Relaxed structures from a DFT study of these cases:
- TiCl4 adsorbed on a disordered RuO2 layer on Ru(0001), with 3.8 OH per nm² (a model of ruthenium's native oxide)
- the reaction TiCl4 → TiCl3* + Cl* on a disordered RuO2 layer on Ru(0001), with 3.8 OH per nm² (a model of ruthenium's native oxide)
- the reaction O-H* + TiCl4 → O-TiCl3* + HCl on a disordered RuO2 layer on Ru(0001), with 3.8 OH per nm² (a model of ruthenium's native oxide)

They can include metastable forms and reference structures, such as a clean host or a free molecule. Learned potentials proposed many of the starting structures, and made any amorphous part.

A slab (Cl4H6O35Ru91Ti, net moment 1.3 μB), relaxed in r2SCAN+rVV10 with the first 25 atoms held:
137
Lattice="13.485 0 0 -6.7425 11.6784 0 0 0 27.5" pbc="T T F"
Ru 1.348 0.779 6
Ru 4.045 0.779 6
Ru 6.742 0.779 6
Ru 9.44 0.779 6
Ru 12.136 0.779 6
Ru 0 3.114 6
Ru 2.697 3.114 6
Ru 5.394 3.114 6
Ru 8.091 3.114 6
Ru 10.788 3.114 6
Ru -1.348 5.45 6
Ru 1.348 5.45 6
Ru 4.045 5.45 6
Ru 6.742 5.45 6
Ru 9.44 5.45 6
Ru -2.697 7.786 6
Ru 0 7.786 6
Ru 2.697 7.786 6
Ru 5.394 7.786 6
Ru 8.091 7.786 6
Ru -4.045 10.121 6
Ru -1.348 10.121 6
Ru 1.348 10.121 6
Ru 4.045 10.121 6
Ru 6.742 10.121 6
Ru 5.385 1.562 8.03
Ru 1.336 3.9 8.021
Ru 4.036 3.902 8.038
Ru 9.431 3.882 8.021
Ru -2.68 6.224 8.023
Ru -0.024 6.243 8.036
Ru 2.728 6.237 8.05
Ru -4.043 8.545 8.036
Ru -1.345 8.568 8.043
Ru 1.356 8.572 8.044
Ru 6.744 8.556 8.018
Ru -5.373 10.922 8.03
Ru -2.701 10.891 8.037
Ru 0.012 1.538 8.075
Ru 10.777 1.541 8.081
Ru 2.663 1.559 8.07
Ru 8.098 1.55 8.073
Ru -1.36 3.903 8.057
Ru 6.743 3.881 8.058
Ru 5.409 6.211 8.073
Ru 8.073 6.236 8.054
Ru 4.072 8.593 8.067
Ru 0.007 10.892 8.07
Ru 2.711 10.889 8.105
Ru 5.39 10.914 8.051
Ru 9.434 5.424 10.04
Ru 1.344 5.525 10.025
Ru 6.827 10.26 10.043
Ru 6.678 0.757 10.112
Ru 4.031 0.869 10.101
Ru 5.373 3.089 10.102
Ru 8.115 3.062 10.13
Ru 10.742 3.097 10.063
Ru -0.03 3.191 10.072
Ru 2.606 3.167 10.114
Ru 6.773 5.359 10.145
Ru -2.691 7.744 10.079
Ru 5.428 7.706 10.141
Ru -0.016 7.798 10.112
Ru 2.774 7.795 10.099
Ru 8.17 7.782 10.118
Ru -3.983 10.061 10.099
Ru -1.306 10.126 10.146
Ru 12.163 0.843 10.173
Ru 9.422 0.854 10.221
Ru -1.306 5.45 10.202
Ru 4.098 5.457 10.154
Ru 1.248 10.017 10.188
Ru 1.302 0.837 10.281
Ru 4.254 10.066 10.272
O 2.609 10.77 11.401
O -0.651 4.26 11.772
O -2.749 9.886 11.822
O 8.812 2.21 11.936
O 6.543 0.59 12.041
O 3.986 1.317 11.977
O 9.492 5.125 11.96
O 1.196 6.066 11.991
O 5.675 7.423 12.046
O 12.075 1.232 12.13
O 2.25 3.495 12.089
O 8.467 7.673 12.109
O 2.966 7.978 12.056
Ru 6.84 8.936 12.229
O 5.12 10.012 12.165
O 1.328 1.071 12.308
Ru 4.122 3.281 12.336
O 6.87 4.817 12.279
Ru 6.558 11.405 12.325
Ru -3.915 11.515 12.338
O 4.162 5.296 12.382
Ru 6.806 2.486 12.47
Ru -0.255 7.477 12.65
Ru -2.986 8.027 12.615
Ru -2.171 5.455 12.76
Ru 1.727 9.425 12.779
Ru -0.833 10.468 12.784
O -5.4 10.281 12.914
Ru 0.855 4.514 13.132
Ru 8.231 5.899 13.249
Ru 2.675 6.455 13.234
O 10.902 3.614 13.433
Ru 5.772 5.994 13.47
O -1.418 8.694 13.545
O 5.289 2.759 13.594
Ru 9.18 2.78 13.831
O -0.537 5.821 13.784
O -3.399 6.563 13.82
O 1.282 7.813 13.817
O 0.655 10.555 13.848
Ru 12.035 2.091 13.925
O 0.115 3.057 13.941
O -2.463 11.259 13.874
O 10.291 1.071 14.065
H 4.526 0.469 14.176
H 7.657 0.803 14.257
O 7.533 1.775 14.276
O 8.43 4.379 14.34
O 7.121 7.086 14.281
O 12.709 0.166 14.416
O 4.272 6.934 14.427
O 2.289 4.88 14.55
Cl 3.46 9.721 14.62
O 5.688 4.828 14.965
H 13.418 0.083 15.071
H 6.48 4.272 15.057
H 4.217 6.543 15.312
H 1.869 5.177 15.369
Ti 10.742 0.061 15.566
Cl 11.594 2.465 16.203
Cl 8.907 0.353 16.76
Cl 5.403 10.907 17.14

A slab (Cl4H6O35Ru91Ti, net moment 7.6 μB), relaxed in r2SCAN+rVV10 with the first 25 atoms held:
137
Lattice="13.485 0 0 -6.7425 11.6784 0 0 0 27.5" pbc="T T F"
Ru 1.348 0.779 6
Ru 4.045 0.779 6
Ru 6.742 0.779 6
Ru 9.44 0.779 6
Ru 12.136 0.779 6
Ru 0 3.114 6
Ru 2.697 3.114 6
Ru 5.394 3.114 6
Ru 8.091 3.114 6
Ru 10.788 3.114 6
Ru -1.348 5.45 6
Ru 1.348 5.45 6
Ru 4.045 5.45 6
Ru 6.742 5.45 6
Ru 9.44 5.45 6
Ru -2.697 7.786 6
Ru 0 7.786 6
Ru 2.697 7.786 6
Ru 5.394 7.786 6
Ru 8.091 7.786 6
Ru -4.045 10.121 6
Ru -1.348 10.121 6
Ru 1.348 10.121 6
Ru 4.045 10.121 6
Ru 6.742 10.121 6
Ru 2.678 1.569 8.041
Ru 5.39 1.566 8.038
Ru 1.333 3.894 8.013
Ru 4.037 3.9 8.038
Ru 6.738 3.889 8.048
Ru 9.433 3.884 8.021
Ru -2.682 6.227 8.031
Ru -0.027 6.245 8.03
Ru 2.733 6.241 8.047
Ru 1.355 8.563 8.026
Ru 6.747 8.562 8.027
Ru -5.385 10.903 8.038
Ru -2.697 10.902 8.038
Ru -0.001 10.899 8.05
Ru -0.005 1.543 8.069
Ru 8.1 1.544 8.054
Ru 10.79 1.533 8.082
Ru -1.362 3.898 8.057
Ru 5.409 6.209 8.073
Ru 8.074 6.239 8.062
Ru -4.048 8.554 8.075
Ru -1.355 8.566 8.051
Ru 4.072 8.591 8.075
Ru 2.723 10.888 8.096
Ru 5.4 10.91 8.086
Ru 9.432 5.423 10.046
Ru 1.346 5.513 10.005
Ru 1.364 0.775 10.101
Ru 4.017 0.821 10.079
Ru 6.684 0.754 10.099
Ru 2.604 3.15 10.107
Ru 5.376 3.083 10.116
Ru 8.095 3.055 10.083
Ru 10.745 3.091 10.06
Ru -0.032 3.187 10.072
Ru 6.761 5.352 10.144
Ru -2.673 7.732 10.126
Ru 5.423 7.693 10.147
Ru -0.009 7.804 10.104
Ru 2.783 7.785 10.113
Ru 1.259 10.029 10.129
Ru -3.966 10.105 10.115
Ru -1.297 10.145 10.107
Ru 6.828 10.233 10.107
Ru 9.425 0.845 10.192
Ru 12.184 0.847 10.239
Ru -1.307 5.432 10.186
Ru 4.091 5.43 10.152
Ru 8.153 7.763 10.154
Ru 4.246 10.045 10.304
O 2.607 10.756 11.38
O -0.638 4.202 11.787
O 8.786 2.167 11.855
O 6.538 0.551 12.018
O 3.916 1.13 12.046
O 9.449 5.079 11.957
O 1.193 6.014 11.951
O 5.651 7.356 12.047
O -3.07 10.031 11.958
O 1.338 0.771 12.103
O 2.209 3.361 12.067
O 3.012 7.863 12.086
O 12.004 1.154 12.231
O 8.369 7.6 12.165
Ru 4.07 3.128 12.347
O 6.842 4.731 12.302
Ru 6.778 8.882 12.291
O 5.02 9.929 12.261
O 4.143 5.181 12.364
Ru 6.47 11.323 12.406
Ru 6.759 2.442 12.458
Ru -0.275 7.411 12.6
Ru -3.147 8.086 12.627
Ru 1.7 9.279 12.603
Ru -2.207 5.432 12.723
Ru -0.854 10.39 12.71
Ru -3.911 11.558 12.998
Ru 0.874 4.479 13.104
Ru 2.644 6.339 13.227
O -5.574 10.216 13.154
Ru 8.196 5.802 13.281
O 10.863 3.62 13.356
O -1.47 8.628 13.438
Ru 5.739 5.92 13.48
O 5.264 2.664 13.6
Ru 9.118 2.777 13.694
O -0.552 5.773 13.722
O 0.737 10.476 13.669
O -3.416 6.542 13.779
O 1.267 7.746 13.757
Ru 11.895 2.085 14.022
H 7.714 0.727 14.08
O 0.229 2.911 14.066
O -2.237 11.057 14.059
O 7.512 1.677 14.214
O 10.12 1.397 14.338
O 7.076 6.985 14.337
O 4.229 6.918 14.403
O 13.02 0.42 14.549
O 8.38 4.287 14.474
O 2.378 4.732 14.45
H 4.801 0.142 14.578
Cl 2.584 1.312 14.886
O 5.605 4.75 14.968
H 6.394 4.191 15.076
H 5.882 11.455 15.155
H 4.171 6.559 15.301
H 2.053 4.815 15.367
Ti 0.42 1.962 15.742
Cl 11.754 2.935 16.235
Cl 1.456 3.511 17.03
Cl 0.279 0.365 17.341

A slab (Cl4H6O35Ru91Ti, net moment 3.7 μB), relaxed in r2SCAN+rVV10 with the first 25 atoms held:
137
Lattice="13.485 0 0 -6.7425 11.6784 0 0 0 27.5" pbc="T T F"
Ru 1.348 0.779 6
Ru 4.045 0.779 6
Ru 6.742 0.779 6
Ru 9.44 0.779 6
Ru 12.136 0.779 6
Ru 0 3.114 6
Ru 2.697 3.114 6
Ru 5.394 3.114 6
Ru 8.091 3.114 6
Ru 10.788 3.114 6
Ru -1.348 5.45 6
Ru 1.348 5.45 6
Ru 4.045 5.45 6
Ru 6.742 5.45 6
Ru 9.44 5.45 6
Ru -2.697 7.786 6
Ru 0 7.786 6
Ru 2.697 7.786 6
Ru 5.394 7.786 6
Ru 8.091 7.786 6
Ru -4.045 10.121 6
Ru -1.348 10.121 6
Ru 1.348 10.121 6
Ru 4.045 10.121 6
Ru 6.742 10.121 6
Ru 5.389 1.56 8.036
Ru 1.337 3.9 8.03
Ru 4.033 3.9 8.041
Ru 9.431 3.877 8.013
Ru -2.68 6.224 8.021
Ru -0.017 6.243 8.037
Ru -4.043 8.544 8.035
Ru -1.346 8.567 8.046
Ru 1.353 8.57 8.037
Ru 6.743 8.558 8.015
Ru -5.372 10.918 8.035
Ru -2.701 10.892 8.037
Ru 0.007 1.541 8.068
Ru 8.095 1.549 8.069
Ru 10.782 1.546 8.074
Ru 2.668 1.567 8.077
Ru -1.359 3.898 8.058
Ru 6.743 3.88 8.064
Ru 2.728 6.236 8.055
Ru 5.41 6.208 8.074
Ru 8.072 6.236 8.053
Ru 4.07 8.588 8.064
Ru 0.002 10.9 8.062
Ru 2.713 10.891 8.094
Ru 5.393 10.916 8.061
Ru 9.434 5.415 10.031
Ru 1.344 5.53 10.039
Ru 6.684 0.749 10.137
Ru 4.035 0.87 10.11
Ru 5.38 3.089 10.11
Ru 8.089 3.055 10.12
Ru 10.742 3.096 10.06
Ru -0.035 3.19 10.079
Ru 2.601 3.17 10.145
Ru 6.772 5.356 10.147
Ru -2.691 7.738 10.078
Ru 5.424 7.694 10.144
Ru -0.012 7.803 10.113
Ru 2.768 7.793 10.102
Ru 8.166 7.779 10.12
Ru -4 10.068 10.095
Ru -1.306 10.122 10.137
Ru 6.826 10.258 10.052
Ru 1.311 0.831 10.222
Ru 12.168 0.809 10.18
Ru 9.433 0.856 10.202
Ru -1.304 5.442 10.174
Ru 4.098 5.454 10.16
Ru 1.251 10.029 10.156
Ru 4.26 10.05 10.265
O 2.625 10.791 11.353
O -0.59 4.287 11.772
O -2.698 9.879 11.815
O 9.499 5.092 11.943
O 3.99 1.304 11.987
O 8.881 2.158 11.96
O 1.188 6.119 12.016
O 5.696 7.378 12.043
O 6.595 0.506 12.064
O 2.224 3.485 12.111
O 8.433 7.629 12.119
O 2.961 7.979 12.057
O 11.898 1.105 12.202
Ru 6.821 8.917 12.222
O 5.099 9.947 12.172
O 1.298 1.013 12.258
Ru 4.095 3.277 12.349
O 6.875 4.774 12.278
Ru -3.919 11.497 12.336
O 4.133 5.302 12.396
Ru 6.528 11.356 12.373
Ru 6.853 2.419 12.452
Ru -3.03 8.015 12.603
Ru -2.153 5.494 12.708
Ru -0.281 7.525 12.674
Ru 1.732 9.427 12.697
Ru -0.871 10.37 12.786
O -5.397 10.245 12.892
Ru 0.857 4.575 13.163
Ru 8.241 5.839 13.245
O 10.998 3.666 13.301
Ru 2.67 6.474 13.27
O 5.335 2.731 13.532
Ru 5.788 5.965 13.484
O -1.5 8.666 13.582
Ru 12.075 2.092 13.818
Ru 9.321 2.767 13.782
O -0.552 5.857 13.782
O -3.407 6.526 13.802
O 1.263 7.926 13.891
O -2.48 11.203 13.868
O 0.109 3.04 14.046
O 0.626 10.482 14.003
H 4.524 0.397 14.201
H 7.727 0.768 14.193
O 7.646 1.742 14.24
O 8.435 4.27 14.329
O 7.137 7.017 14.32
O 12.903 0.292 14.374
O 4.296 6.996 14.369
Cl 3.331 10.05 14.398
O 2.277 4.939 14.599
H 5.475 11.427 14.792
O 10.561 1.919 14.893
H 6.399 4.147 14.998
O 5.67 4.788 14.965
H 4.198 6.863 15.324
H 1.897 5.288 15.421
Ti 1.195 9.506 15.66
Cl -0.813 8.977 16.369
Cl 2.321 7.837 16.717
Cl 1.565 11.248 16.951

A slab (Cl4H6O35Ru91Ti, net moment 5.6 μB), relaxed in r2SCAN+rVV10 with the first 25 atoms held:
137
Lattice="13.485 0 0 -6.7425 11.6784 0 0 0 27.5" pbc="T T F"
Ru 1.348 0.779 6
Ru 4.045 0.779 6
Ru 6.742 0.779 6
Ru 9.44 0.779 6
Ru 12.136 0.779 6
Ru 0 3.114 6
Ru 2.697 3.114 6
Ru 5.394 3.114 6
Ru 8.091 3.114 6
Ru 10.788 3.114 6
Ru -1.348 5.45 6
Ru 1.348 5.45 6
Ru 4.045 5.45 6
Ru 6.742 5.45 6
Ru 9.44 5.45 6
Ru -2.697 7.786 6
Ru 0 7.786 6
Ru 2.697 7.786 6
Ru 5.394 7.786 6
Ru 8.091 7.786 6
Ru -4.045 10.121 6
Ru -1.348 10.121 6
Ru 1.348 10.121 6
Ru 4.045 10.121 6
Ru 6.742 10.121 6
Ru 5.387 1.562 8.026
Ru 1.339 3.897 8.025
Ru 9.424 3.874 8.029
Ru -2.674 6.221 8.026
Ru -0.027 6.24 8.039
Ru 2.724 6.238 8.046
Ru 8.086 6.243 8.033
Ru -4.042 8.546 8.039
Ru -1.352 8.564 8.043
Ru 1.349 8.568 8.032
Ru 6.744 8.558 8.017
Ru -5.371 10.917 8.031
Ru -2.707 10.894 8.036
Ru 0.006 1.536 8.077
Ru 8.103 1.55 8.082
Ru 10.783 1.531 8.09
Ru 2.672 1.564 8.07
Ru -1.357 3.9 8.062
Ru 4.045 3.901 8.052
Ru 6.75 3.871 8.053
Ru 5.397 6.222 8.053
Ru 4.069 8.597 8.067
Ru -0.004 10.897 8.06
Ru 2.716 10.889 8.1
Ru 5.391 10.919 8.066
Ru 9.434 5.413 10.027
Ru 1.342 5.521 10.022
Ru 6.828 10.248 10.047
Ru 6.67 0.749 10.106
Ru 4.04 0.873 10.112
Ru 5.382 3.086 10.113
Ru 10.741 3.09 10.071
Ru -0.023 3.178 10.075
Ru 2.624 3.175 10.124
Ru 6.761 5.409 10.075
Ru 4.084 5.467 10.141
Ru -2.698 7.719 10.086
Ru 5.417 7.713 10.137
Ru -0.022 7.802 10.107
Ru 2.766 7.799 10.094
Ru 8.162 7.779 10.125
Ru 1.246 10.026 10.139
Ru -3.978 10.052 10.106
Ru -1.309 10.121 10.135
Ru 1.326 0.828 10.209
Ru 12.183 0.842 10.228
Ru 9.426 0.856 10.247
Ru 8.111 3.032 10.175
Ru -1.306 5.446 10.249
Ru 4.25 10.068 10.288
O 2.586 10.743 11.397
O -0.649 4.188 11.778
O -2.8 9.77 11.845
O 9.469 4.997 11.929
O 6.491 0.529 12.011
O 4.014 1.315 11.993
O 8.916 2.11 11.955
O 6.696 5.112 12.034
O 1.172 6.034 11.983
O 2.298 3.455 12.09
O 5.598 7.493 12.061
O 8.446 7.624 12.136
O 2.952 7.953 12.069
O 1.364 1.026 12.228
O 12.037 1.183 12.22
Ru 6.825 8.95 12.234
O 5.107 10.018 12.226
Ru 6.563 11.396 12.341
Ru -3.878 11.496 12.344
Ru 4.178 3.253 12.389
O 4.102 5.3 12.354
Ru -0.326 7.391 12.645
Ru -3.019 7.898 12.647
Ru 1.628 9.328 12.645
Ru 6.961 2.332 12.65
Ru -0.88 10.356 12.743
Ru -2.209 5.311 12.778
O -5.375 10.259 12.869
Ru 0.875 4.477 13.122
Ru 8.138 5.799 13.125
Ru 2.634 6.435 13.245
Ru 5.688 6.069 13.437
O 5.384 2.689 13.623
O -1.46 8.607 13.576
O 10.942 3.536 13.667
O 7.929 3.926 13.713
O -0.557 5.737 13.773
O -3.466 6.379 13.812
O 1.234 7.792 13.796
O 0.689 10.514 13.759
O 0.192 3.001 13.921
O -2.468 11.195 13.864
Ru 9.289 2.584 14.02
Ru 12.177 1.977 14.088
H 4.553 0.394 14.173
H 7.751 0.464 14.159
O 13.223 0.276 14.348
O 7.652 1.44 14.304
O 7.156 6.957 14.303
O 10.442 0.868 14.425
O 4.195 7.011 14.455
O 2.279 4.86 14.559
H 6.245 4.214 14.936
O 5.543 4.883 14.925
H 6.062 11.358 14.997
H 4.15 6.564 15.315
H 1.839 5.138 15.374
Ti 10.352 0.927 16.204
Cl 9.251 3.115 16.311
Cl -1.192 2.371 16.456
Cl 4.912 10.858 16.812
Cl 1.738 11.649 16.909

A slab (Cl4H6O35Ru91Ti, net moment 3.7 μB), relaxed in r2SCAN+rVV10 with the first 25 atoms held:
137
Lattice="13.485 0 0 -6.7425 11.6784 0 0 0 27.5" pbc="T T F"
Ru 1.348 0.779 6
Ru 4.045 0.779 6
Ru 6.742 0.779 6
Ru 9.44 0.779 6
Ru 12.136 0.779 6
Ru 0 3.114 6
Ru 2.697 3.114 6
Ru 5.394 3.114 6
Ru 8.091 3.114 6
Ru 10.788 3.114 6
Ru -1.348 5.45 6
Ru 1.348 5.45 6
Ru 4.045 5.45 6
Ru 6.742 5.45 6
Ru 9.44 5.45 6
Ru -2.697 7.786 6
Ru 0 7.786 6
Ru 2.697 7.786 6
Ru 5.394 7.786 6
Ru 8.091 7.786 6
Ru -4.045 10.121 6
Ru -1.348 10.121 6
Ru 1.348 10.121 6
Ru 4.045 10.121 6
Ru 6.742 10.121 6
Ru 5.389 1.56 8.036
Ru 1.337 3.9 8.03
Ru 4.034 3.9 8.041
Ru 9.431 3.877 8.013
Ru -2.68 6.224 8.021
Ru -0.017 6.243 8.037
Ru -4.043 8.544 8.035
Ru -1.346 8.567 8.046
Ru 1.353 8.57 8.037
Ru 6.743 8.558 8.015
Ru -5.372 10.918 8.035
Ru -2.701 10.892 8.037
Ru 0.006 1.541 8.068
Ru 8.095 1.549 8.069
Ru 10.782 1.546 8.074
Ru 2.669 1.568 8.076
Ru -1.36 3.897 8.058
Ru 6.744 3.881 8.064
Ru 2.728 6.236 8.055
Ru 5.41 6.208 8.074
Ru 8.072 6.236 8.053
Ru 4.07 8.588 8.064
Ru 0.003 10.9 8.062
Ru 2.713 10.891 8.094
Ru 5.393 10.915 8.061
Ru 9.435 5.415 10.032
Ru 1.344 5.53 10.039
Ru 6.684 0.749 10.138
Ru 4.035 0.87 10.11
Ru 5.38 3.089 10.11
Ru 8.089 3.055 10.12
Ru 10.743 3.096 10.06
Ru -0.035 3.189 10.079
Ru 2.601 3.17 10.145
Ru 6.772 5.356 10.147
Ru -2.691 7.738 10.078
Ru 5.424 7.693 10.144
Ru -0.012 7.803 10.114
Ru 2.768 7.793 10.101
Ru 8.166 7.779 10.12
Ru -4 10.068 10.095
Ru -1.306 10.122 10.136
Ru 6.827 10.257 10.052
Ru 1.312 0.83 10.219
Ru 12.169 0.809 10.181
Ru 9.433 0.856 10.202
Ru -1.304 5.442 10.175
Ru 4.098 5.454 10.16
Ru 1.251 10.029 10.156
Ru 4.261 10.05 10.266
O 2.625 10.79 11.353
O -0.591 4.287 11.773
O -2.698 9.878 11.815
O 9.5 5.091 11.944
O 3.99 1.304 11.987
O 8.88 2.157 11.959
O 1.187 6.119 12.016
O 5.695 7.378 12.043
O 6.596 0.508 12.064
O 2.225 3.485 12.112
O 8.434 7.63 12.118
O 2.96 7.979 12.056
O 11.899 1.105 12.202
Ru 6.821 8.916 12.224
O 5.099 9.946 12.172
O 1.298 1.011 12.257
Ru 4.096 3.277 12.348
O 6.875 4.773 12.279
Ru -3.918 11.497 12.337
O 4.133 5.302 12.395
Ru 6.527 11.354 12.373
Ru 6.852 2.422 12.453
Ru -3.029 8.015 12.602
Ru -2.153 5.495 12.708
Ru -0.282 7.525 12.675
Ru 1.732 9.427 12.697
Ru -0.87 10.37 12.785
O -5.397 10.245 12.892
Ru 0.857 4.575 13.163
Ru 8.24 5.841 13.244
O 10.996 3.667 13.304
Ru 2.67 6.474 13.27
O 5.334 2.731 13.534
Ru 5.788 5.965 13.485
O -1.5 8.667 13.583
Ru 12.072 2.091 13.817
Ru 9.318 2.769 13.78
O -0.552 5.856 13.783
O -3.408 6.527 13.802
O 1.263 7.925 13.89
O -2.479 11.204 13.868
O 0.108 3.038 14.041
O 0.626 10.482 14.002
H 4.526 0.399 14.199
H 7.726 0.769 14.192
O 7.645 1.743 14.241
O 8.434 4.271 14.331
O 7.134 7.021 14.317
O 12.902 0.292 14.375
O 4.296 6.995 14.37
Cl 3.331 10.047 14.397
O 2.276 4.939 14.599
H 5.475 11.427 14.793
O 10.556 1.913 14.888
H 6.401 4.147 14.997
O 5.672 4.789 14.966
H 4.197 6.861 15.325
H 1.896 5.288 15.42
Ti 1.195 9.507 15.66
Cl -0.813 8.98 16.369
Cl 2.32 7.838 16.717
Cl 1.567 11.25 16.949

A slab (Cl4H6O35Ru91Ti, net moment 3.4 μB), relaxed in r2SCAN+rVV10 with the first 25 atoms held:
137
Lattice="13.485 0 0 -6.7425 11.6784 0 0 0 27.5" pbc="T T F"
Ru 1.348 0.779 6
Ru 4.045 0.779 6
Ru 6.742 0.779 6
Ru 9.44 0.779 6
Ru 12.136 0.779 6
Ru 0 3.114 6
Ru 2.697 3.114 6
Ru 5.394 3.114 6
Ru 8.091 3.114 6
Ru 10.788 3.114 6
Ru -1.348 5.45 6
Ru 1.348 5.45 6
Ru 4.045 5.45 6
Ru 6.742 5.45 6
Ru 9.44 5.45 6
Ru -2.697 7.786 6
Ru 0 7.786 6
Ru 2.697 7.786 6
Ru 5.394 7.786 6
Ru 8.091 7.786 6
Ru -4.045 10.121 6
Ru -1.348 10.121 6
Ru 1.348 10.121 6
Ru 4.045 10.121 6
Ru 6.742 10.121 6
Ru 5.389 1.559 8.035
Ru 1.337 3.898 8.028
Ru 4.034 3.9 8.041
Ru 9.431 3.878 8.014
Ru -2.681 6.224 8.022
Ru -0.018 6.243 8.034
Ru -4.043 8.544 8.034
Ru -1.346 8.568 8.046
Ru 1.355 8.571 8.037
Ru 6.743 8.558 8.015
Ru -5.373 10.918 8.036
Ru -2.701 10.892 8.037
Ru 0.007 1.541 8.068
Ru 8.095 1.548 8.069
Ru 10.781 1.546 8.075
Ru 2.668 1.566 8.076
Ru -1.36 3.897 8.058
Ru 6.744 3.88 8.063
Ru 2.729 6.237 8.054
Ru 5.41 6.208 8.073
Ru 8.073 6.236 8.053
Ru 4.069 8.588 8.067
Ru 0.003 10.898 8.063
Ru 2.712 10.891 8.097
Ru 5.391 10.916 8.061
Ru 9.434 5.417 10.035
Ru 1.344 5.526 10.032
Ru 6.685 0.75 10.136
Ru 4.036 0.87 10.108
Ru 5.38 3.088 10.109
Ru 8.089 3.056 10.119
Ru 10.742 3.096 10.06
Ru -0.035 3.19 10.078
Ru 2.6 3.168 10.143
Ru 6.772 5.359 10.145
Ru -2.689 7.74 10.08
Ru 5.423 7.695 10.144
Ru -0.009 7.802 10.11
Ru 2.768 7.79 10.107
Ru 8.167 7.78 10.118
Ru -4.007 10.074 10.092
Ru -1.307 10.119 10.141
Ru 6.822 10.258 10.052
Ru 1.312 0.826 10.221
Ru 12.168 0.811 10.179
Ru 9.432 0.855 10.205
Ru -1.304 5.443 10.175
Ru 4.099 5.453 10.16
Ru 1.252 10.027 10.162
Ru 4.256 10.051 10.268
O 2.624 10.789 11.361
O -0.603 4.281 11.773
O -2.671 9.884 11.819
O 9.492 5.095 11.949
O 3.994 1.3 11.985
O 8.879 2.169 11.962
O 1.197 6.092 12.005
O 5.687 7.392 12.047
O 6.599 0.518 12.062
O 2.224 3.477 12.109
O 8.442 7.642 12.116
O 2.964 7.961 12.068
O 11.899 1.111 12.201
Ru 6.828 8.921 12.223
O 5.101 9.95 12.177
O 1.303 1.01 12.258
Ru 4.096 3.271 12.345
O 6.873 4.799 12.27
Ru -3.914 11.492 12.334
O 4.138 5.293 12.4
Ru 6.528 11.361 12.374
Ru 6.85 2.432 12.451
Ru -3.018 8.023 12.605
Ru -2.16 5.497 12.707
Ru -0.271 7.51 12.658
Ru 1.732 9.407 12.705
Ru -0.858 10.377 12.785
O -5.394 10.25 12.893
Ru 0.848 4.561 13.162
Ru 8.236 5.861 13.245
O 10.993 3.673 13.31
Ru 2.657 6.448 13.274
O 5.331 2.735 13.535
Ru 5.785 5.976 13.481
O -1.471 8.662 13.578
Ru 12.064 2.091 13.82
Ru 9.311 2.783 13.783
O -0.554 5.846 13.775
O -3.41 6.536 13.802
O 1.256 7.894 13.871
O -2.478 11.2 13.865
O 0.652 10.503 14
O 0.107 3.025 14.051
H 4.517 0.392 14.211
H 7.72 0.786 14.186
O 7.635 1.76 14.239
O 8.427 4.289 14.332
O 7.119 7.054 14.308
O 12.89 0.29 14.375
O 4.246 6.926 14.425
Cl 3.361 10.001 14.434
O 2.294 4.888 14.575
H 4.313 7.882 14.587
H 5.456 11.427 14.786
O 10.546 1.917 14.889
O 5.708 4.769 14.928
H 6.475 4.169 14.959
H 1.97 5.217 15.426
Ti 1.143 9.683 15.729
Cl -0.915 9.338 16.398
Cl 2.138 7.983 16.784
Cl 1.632 11.461 16.915
